Relaxed structures from a DFT study of the C vacancy at the C core of the Lomer edge dislocation in SiC (F-43m)

They can include metastable forms and reference structures, such as a clean host or a free molecule. Learned potentials proposed many of the starting structures, and made any amorphous part.

The defect in the dipole's cell (C279Si280, charge +2), relaxed in r2SCAN:
559
Lattice="15.3561 -15.482 -1.5404 15.3562 15.482 1.5401 0 0 12.3218" pbc="T T T"
Si 15.299 -13.822 0
C 13.883 -12.654 0
C 16.954 -12.727 0
Si 15.748 -9.398 0
Si 18.827 -9.444 0
Si 12.74 -9.32 0
Si 9.723 -9.195 0
C 20.431 -8.353 0
C 14.273 -8.267 0
C 17.311 -8.306 0
C 8.188 -8.195 0
C 11.264 -8.217 0
Si 6.649 -5.155 0
Si 9.727 -5.155 0.001
Si 12.735 -5.07 0.001
Si 15.731 -4.988 0
Si 18.82 -4.949 0.001
Si 21.965 -4.881 0.001
Si 25.122 -4.881 0.001
C 8.188 -4.176 0.001
C 5.178 -4.058 0
C 11.197 -4.058 0.001
C 14.164 -3.907 0.001
C 17.215 -3.859 0.001
C 20.34 -3.786 0.001
C 26.748 -3.787 0.001
C 23.544 -3.687 0.001
Si 7.037 -1.036 0
Si 9.338 -1.037 0.001
Si 4.176 -0.675 0
Si 12.199 -0.675 0.001
Si 1.125 -0.582 0.001
Si 15.25 -0.582 0.001
Si 18.352 -0.515 0.001
Si 28.736 -0.515 0.001
Si 21.536 -0.359 0.006
Si 25.552 -0.359 0.006
C 15.06 -14.906 1.541
Si 14.075 -11.567 1.542
Si 17.122 -11.634 1.541
C 18.756 -10.562 1.54
C 15.659 -10.492 1.54
C 12.672 -10.378 1.54
Si 8.188 -7.171 1.541
Si 11.272 -7.184 1.538
Si 14.288 -7.196 1.54
Si 17.325 -7.193 1.54
Si 20.434 -7.205 1.54
Si 23.544 -7.21 1.54
C 6.641 -6.177 1.54
C 9.734 -6.177 1.54
C 12.775 -6.122 1.54
C 15.786 -6.083 1.54
C 18.867 -6.074 1.54
C 21.988 -6.034 1.54
Si 8.188 -3.17 1.541
Si 5.25 -3.013 1.541
Si 11.125 -3.013 1.541
Si 14.04 -2.82 1.541
Si 17.094 -2.758 1.54
Si 20.252 -2.666 1.54
Si 26.836 -2.666 1.54
Si 23.544 -2.538 1.54
C 6.771 -2.047 1.54
C 9.604 -2.048 1.541
C 3.928 -1.758 1.541
C 12.447 -1.758 1.541
C 15.466 -1.67 1.541
C 18.561 -1.608 1.54
C 28.527 -1.608 1.54
C 21.772 -1.466 1.54
C 25.316 -1.466 1.54
Si 6.231 1.435 1.54
Si 10.144 1.435 1.541
Si 3.041 1.597 1.541
Si 13.334 1.597 1.541
Si 16.432 1.66 1.541
Si 19.468 1.752 1.54
Si 27.62 1.752 1.54
Si 22.289 2.092 1.539
Si 24.799 2.092 1.539
C 8.188 2.409 1.54
C 4.774 2.655 1.54
C 11.602 2.655 1.541
C 14.778 2.755 1.54
C 17.849 2.828 1.54
C 20.765 3.063 1.54
C 26.323 3.063 1.54
Si 6.622 5.944 1.54
Si 9.754 5.944 1.54
Si 12.904 6.038 1.541
Si 15.984 6.084 1.54
Si 18.991 6.162 1.54
Si 22.009 6.287 1.54
C 8.188 7.111 1.54
C 11.301 7.129 1.541
C 14.421 7.176 1.54
C 17.459 7.215 1.54
C 20.468 7.265 1.541
Si 18.997 10.412 1.54
Si 12.912 10.533 1.541
Si 16 10.494 1.541
C 14.516 11.623 1.541
C 17.567 11.575 1.541
Si 15.318 -13.822 3.082
C 13.915 -12.654 3.082
C 16.966 -12.726 3.081
Si 15.749 -9.398 3.081
Si 18.828 -9.444 3.08
Si 12.743 -9.322 3.082
Si 9.723 -9.207 3.092
C 20.431 -8.353 3.08
C 14.274 -8.267 3.08
C 17.312 -8.305 3.08
C 8.188 -8.203 3.075
C 11.264 -8.222 3.07
Si 6.649 -5.157 3.081
Si 9.727 -5.157 3.081
Si 12.734 -5.071 3.08
Si 15.731 -4.989 3.08
Si 18.82 -4.949 3.08
Si 21.965 -4.881 3.08
Si 25.122 -4.881 3.08
C 8.188 -4.178 3.081
C 5.178 -4.059 3.081
C 11.197 -4.059 3.081
C 14.164 -3.908 3.08
C 17.215 -3.859 3.08
C 20.34 -3.786 3.079
C 26.748 -3.787 3.079
C 23.544 -3.687 3.079
Si 7.037 -1.037 3.081
Si 9.338 -1.037 3.082
Si 4.176 -0.676 3.081
Si 12.199 -0.676 3.081
Si 1.125 -0.583 3.081
Si 15.25 -0.583 3.081
Si 18.352 -0.515 3.08
Si 28.736 -0.516 3.08
Si 21.536 -0.359 3.075
Si 25.552 -0.359 3.075
C 5.894 0.377 3.081
C 10.481 0.376 3.081
C 2.794 0.515 3.081
C 13.581 0.515 3.081
C 16.671 0.576 3.081
C 19.77 0.677 3.081
C 27.318 0.677 3.08
C 22.729 1.105 3.074
C 24.359 1.105 3.074
Si 8.188 3.576 3.081
Si 4.906 3.76 3.081
Si 11.47 3.76 3.081
Si 14.61 3.848 3.081
Si 17.657 3.915 3.083
Si 20.595 4.091 3.091
Si 26.493 4.091 3.091
C 6.595 4.782 3.081
C 9.78 4.782 3.081
C 12.975 4.92 3.081
C 16.073 4.99 3.08
C 19.06 5.104 3.08
C 22.024 5.235 3.053
C 25.063 5.235 3.053
Si 11.297 8.277 3.081
Si 14.407 8.288 3.081
Si 17.443 8.286 3.08
Si 20.46 8.298 3.078
C 9.743 9.448 3.081
C 12.865 9.408 3.081
C 15.945 9.399 3.08
C 18.956 9.36 3.08
Si 14.637 12.724 3.081
Si 17.691 12.662 3.081
C 16.265 13.812 3.081
Si 23.544 4.319 3.196
C 15.067 -14.907 4.621
Si 14.081 -11.565 4.623
Si 17.126 -11.632 4.621
C 18.759 -10.561 4.621
C 15.665 -10.49 4.621
C 12.679 -10.376 4.621
Si 8.188 -7.18 4.622
Si 11.271 -7.189 4.62
Si 14.289 -7.196 4.62
Si 17.326 -7.193 4.62
Si 20.435 -7.205 4.62
Si 23.544 -7.209 4.62
C 6.642 -6.181 4.619
C 9.734 -6.182 4.619
C 12.774 -6.125 4.618
C 15.787 -6.083 4.62
C 18.867 -6.074 4.62
C 21.988 -6.034 4.62
Si 8.188 -3.172 4.622
Si 5.251 -3.015 4.621
Si 11.125 -3.015 4.621
Si 14.039 -2.822 4.621
Si 17.094 -2.758 4.62
Si 20.252 -2.665 4.618
Si 26.836 -2.665 4.617
Si 23.544 -2.537 4.618
C 6.772 -2.049 4.621
C 9.604 -2.049 4.622
C 3.929 -1.759 4.621
C 12.446 -1.759 4.621
C 15.465 -1.67 4.621
C 18.56 -1.608 4.619
C 28.528 -1.608 4.619
C 21.775 -1.466 4.615
C 25.313 -1.466 4.615
Si 6.235 1.436 4.621
Si 10.141 1.436 4.621
Si 3.049 1.597 4.621
Si 13.327 1.597 4.621
Si 16.413 1.66 4.622
Si 19.429 1.755 4.626
Si 27.659 1.755 4.626
Si 22.24 2.077 4.64
Si 24.848 2.077 4.64
C 8.188 2.408 4.621
C 4.778 2.655 4.621
C 11.598 2.655 4.621
C 14.765 2.756 4.621
C 17.817 2.828 4.622
C 20.7 3.046 4.624
C 26.388 3.046 4.624
C 23.544 3.302 4.643
Si 6.622 5.944 4.621
Si 9.753 5.944 4.621
Si 12.904 6.038 4.621
Si 15.982 6.084 4.621
Si 18.989 6.16 4.622
Si 22.008 6.275 4.632
C 8.188 7.111 4.621
C 11.3 7.129 4.621
C 14.42 7.176 4.62
C 17.457 7.215 4.62
C 20.468 7.26 4.611
Si 18.997 10.411 4.62
Si 12.912 10.533 4.62
Si 16 10.493 4.621
C 14.516 11.623 4.62
C 17.568 11.574 4.62
Si 15.32 -13.821 6.161
C 13.917 -12.653 6.161
C 16.968 -12.726 6.161
Si 15.752 -9.397 6.161
Si 18.83 -9.443 6.161
Si 12.745 -9.318 6.161
Si 9.733 -9.203 6.162
C 20.432 -8.352 6.161
C 14.278 -8.265 6.161
C 17.314 -8.304 6.161
C 8.188 -8.201 6.161
C 11.271 -8.212 6.161
Si 6.649 -5.161 6.161
Si 9.726 -5.161 6.161
Si 12.732 -5.075 6.161
Si 15.731 -4.989 6.161
Si 18.82 -4.948 6.16
Si 21.966 -4.88 6.16
Si 25.122 -4.88 6.16
C 8.188 -4.18 6.161
C 5.179 -4.062 6.161
C 11.196 -4.062 6.161
C 14.162 -3.91 6.161
C 17.215 -3.859 6.16
C 20.34 -3.786 6.159
C 26.747 -3.786 6.159
C 23.544 -3.687 6.159
Si 7.038 -1.037 6.161
Si 9.338 -1.038 6.162
Si 4.178 -0.676 6.161
Si 12.197 -0.676 6.161
Si 1.129 -0.584 6.161
Si 15.247 -0.584 6.161
Si 18.349 -0.517 6.162
Si 28.739 -0.517 6.162
Si 21.543 -0.371 6.163
Si 25.545 -0.371 6.163
C 5.896 0.377 6.161
C 10.479 0.377 6.162
C 2.798 0.514 6.161
C 13.577 0.514 6.161
C 16.665 0.575 6.161
C 19.761 0.673 6.162
C 27.327 0.673 6.161
C 22.725 1.062 6.161
C 24.363 1.062 6.161
Si 8.188 3.576 6.161
Si 4.908 3.761 6.161
Si 11.467 3.76 6.161
Si 14.605 3.849 6.162
Si 17.651 3.917 6.163
Si 20.599 4.099 6.167
Si 26.489 4.099 6.167
Si 23.544 4.294 6.185
C 6.596 4.783 6.161
C 9.779 4.782 6.161
C 12.972 4.921 6.161
C 16.067 4.992 6.161
C 19.053 5.106 6.162
C 22.014 5.262 6.161
C 25.074 5.262 6.161
Si 11.297 8.277 6.161
Si 14.406 8.289 6.161
Si 17.442 8.286 6.161
Si 20.461 8.293 6.16
C 9.743 9.448 6.161
C 12.865 9.408 6.16
C 15.945 9.399 6.16
C 18.957 9.357 6.158
Si 14.638 12.724 6.16
Si 17.692 12.66 6.161
C 16.267 13.812 6.161
C 15.067 -14.907 7.701
Si 14.081 -11.565 7.7
Si 17.127 -11.632 7.701
C 18.759 -10.561 7.701
C 15.665 -10.49 7.701
C 12.679 -10.376 7.701
Si 8.188 -7.18 7.7
Si 11.271 -7.189 7.703
Si 14.289 -7.196 7.702
Si 17.326 -7.192 7.702
Si 20.435 -7.204 7.701
Si 23.544 -7.208 7.701
C 6.642 -6.181 7.704
C 9.734 -6.181 7.704
C 12.774 -6.125 7.705
C 15.787 -6.082 7.702
C 18.868 -6.072 7.702
C 21.989 -6.032 7.701
Si 8.188 -3.172 7.701
Si 5.251 -3.015 7.701
Si 11.124 -3.015 7.701
Si 14.039 -2.822 7.701
Si 17.093 -2.759 7.701
Si 20.251 -2.669 7.701
Si 26.837 -2.669 7.701
Si 23.544 -2.541 7.701
C 6.772 -2.049 7.701
C 9.604 -2.049 7.701
C 3.93 -1.759 7.701
C 12.446 -1.759 7.701
C 15.464 -1.671 7.701
C 18.558 -1.611 7.701
C 28.53 -1.611 7.701
C 21.769 -1.479 7.701
C 25.319 -1.48 7.701
Si 6.235 1.436 7.701
Si 10.14 1.436 7.702
Si 3.05 1.598 7.701
Si 13.325 1.598 7.701
Si 16.412 1.661 7.701
Si 19.43 1.756 7.701
Si 27.658 1.756 7.701
Si 22.248 2.078 7.701
Si 24.84 2.078 7.701
C 8.188 2.408 7.702
C 4.779 2.655 7.701
C 11.596 2.655 7.702
C 14.763 2.756 7.701
C 17.814 2.828 7.701
C 20.7 3.044 7.701
C 26.387 3.044 7.701
C 23.544 3.309 7.701
Si 6.623 5.944 7.702
Si 9.753 5.944 7.702
Si 12.902 6.039 7.702
Si 15.98 6.085 7.702
Si 18.987 6.164 7.701
Si 21.999 6.279 7.702
C 8.188 7.112 7.702
C 11.299 7.13 7.702
C 14.417 7.178 7.702
C 17.454 7.217 7.701
C 20.461 7.27 7.701
Si 18.999 10.407 7.701
Si 12.912 10.534 7.7
Si 16 10.493 7.701
C 14.517 11.623 7.701
C 17.569 11.572 7.701
Si 15.318 -13.822 9.24
C 13.915 -12.654 9.241
C 16.966 -12.726 9.241
Si 15.749 -9.398 9.241
Si 18.828 -9.443 9.242
Si 12.743 -9.322 9.241
Si 9.723 -9.208 9.231
C 20.431 -8.353 9.242
C 14.274 -8.267 9.243
C 17.312 -8.305 9.242
C 8.188 -8.203 9.248
Si 6.649 -5.157 9.241
Si 9.727 -5.157 9.242
Si 12.734 -5.071 9.243
Si 15.731 -4.988 9.242
Si 18.82 -4.948 9.243
Si 21.966 -4.88 9.243
Si 25.122 -4.88 9.243
C 8.188 -4.178 9.242
C 5.178 -4.059 9.242
C 11.197 -4.059 9.242
C 14.164 -3.908 9.242
C 17.215 -3.859 9.242
C 20.341 -3.786 9.244
C 26.747 -3.786 9.244
C 23.544 -3.687 9.243
Si 7.038 -1.038 9.241
Si 9.338 -1.038 9.241
Si 4.178 -0.676 9.241
Si 12.197 -0.676 9.241
Si 1.129 -0.583 9.241
Si 15.247 -0.583 9.241
Si 18.349 -0.517 9.241
Si 28.739 -0.517 9.241
Si 21.543 -0.371 9.239
Si 25.545 -0.372 9.239
C 5.896 0.377 9.241
C 10.479 0.377 9.242
C 2.798 0.515 9.242
C 13.577 0.515 9.241
C 16.665 0.575 9.241
C 19.761 0.673 9.241
C 27.327 0.673 9.241
C 22.725 1.062 9.241
C 24.363 1.062 9.241
Si 8.188 3.576 9.242
Si 4.908 3.761 9.242
Si 11.467 3.76 9.242
Si 14.605 3.849 9.241
Si 17.651 3.917 9.24
Si 20.599 4.098 9.236
Si 26.489 4.099 9.236
Si 23.544 4.294 9.219
C 6.596 4.783 9.242
C 9.779 4.783 9.242
C 12.972 4.921 9.242
C 16.067 4.992 9.242
C 19.053 5.106 9.241
C 22.014 5.261 9.242
C 25.074 5.262 9.242
Si 11.296 8.278 9.242
Si 14.405 8.29 9.242
Si 17.442 8.286 9.242
Si 20.461 8.293 9.243
C 9.743 9.45 9.242
C 12.864 9.41 9.242
C 15.944 9.399 9.242
C 18.957 9.357 9.245
Si 14.639 12.723 9.242
Si 17.693 12.66 9.241
C 16.268 13.811 9.241
C 11.263 -8.222 9.252
C 15.06 -14.906 10.782
Si 14.075 -11.567 10.78
Si 17.122 -11.634 10.782
C 18.756 -10.562 10.782
C 15.659 -10.492 10.782
C 12.672 -10.378 10.783
Si 8.188 -7.171 10.782
Si 11.272 -7.184 10.784
Si 14.288 -7.195 10.782
Si 17.325 -7.193 10.782
Si 20.435 -7.205 10.782
Si 23.544 -7.209 10.782
C 6.641 -6.177 10.782
C 9.734 -6.177 10.783
C 12.775 -6.122 10.783
C 15.786 -6.083 10.782
C 18.867 -6.074 10.782
C 21.988 -6.034 10.782
Si 8.188 -3.17 10.782
Si 5.25 -3.013 10.782
Si 11.125 -3.013 10.782
Si 14.04 -2.82 10.782
Si 17.094 -2.758 10.783
Si 20.252 -2.665 10.785
Si 26.836 -2.665 10.785
Si 23.544 -2.537 10.784
C 6.771 -2.048 10.782
C 9.604 -2.048 10.782
C 3.929 -1.758 10.782
C 12.447 -1.758 10.782
C 15.466 -1.67 10.782
C 18.56 -1.608 10.783
C 28.528 -1.608 10.783
C 21.775 -1.466 10.787
C 25.313 -1.466 10.787
Si 6.235 1.436 10.782
Si 10.141 1.435 10.782
Si 3.049 1.597 10.782
Si 13.327 1.597 10.782
Si 16.413 1.66 10.781
Si 19.429 1.755 10.777
Si 27.659 1.755 10.776
Si 22.24 2.077 10.762
Si 24.848 2.077 10.762
C 8.188 2.408 10.782
C 4.778 2.655 10.782
C 11.597 2.655 10.782
C 14.765 2.756 10.782
C 17.817 2.828 10.781
C 20.7 3.046 10.779
C 26.388 3.046 10.779
C 23.544 3.302 10.76
Si 6.622 5.944 10.782
Si 9.753 5.944 10.782
Si 12.903 6.038 10.782
Si 15.982 6.084 10.782
Si 18.989 6.16 10.781
Si 22.009 6.274 10.771
C 8.188 7.111 10.782
C 11.3 7.129 10.782
C 14.419 7.177 10.782
C 17.457 7.215 10.783
C 20.468 7.26 10.792
Si 18.997 10.411 10.783
Si 12.912 10.534 10.783
Si 16 10.494 10.782
C 14.517 11.623 10.783
C 17.568 11.574 10.782
Si 23.544 4.316 12.21
C 5.894 0.377 12.322
C 10.481 0.377 12.322
C 2.794 0.515 12.322
C 13.581 0.515 12.322
C 16.671 0.576 12.322
C 19.771 0.677 12.322
C 27.317 0.677 12.322
C 22.729 1.104 12.328
C 24.359 1.103 12.327
Si 8.188 3.576 12.322
Si 4.906 3.76 12.322
Si 11.469 3.76 12.322
Si 14.61 3.848 12.322
Si 17.657 3.915 12.32
Si 20.595 4.091 12.311
Si 26.493 4.091 12.311
C 6.595 4.782 12.322
C 9.78 4.782 12.322
C 12.975 4.92 12.322
C 16.073 4.99 12.323
C 19.06 5.104 12.323
Si 11.297 8.277 12.322
Si 14.406 8.289 12.322
Si 17.443 8.286 12.322
Si 20.46 8.298 12.325
C 9.743 9.448 12.323
C 12.865 9.408 12.323
C 15.945 9.399 12.323
C 18.956 9.36 12.323
Si 14.637 12.724 12.323
Si 17.691 12.662 12.322
C 16.266 13.813 12.323
C 22.025 5.235 12.35
C 25.063 5.235 12.35
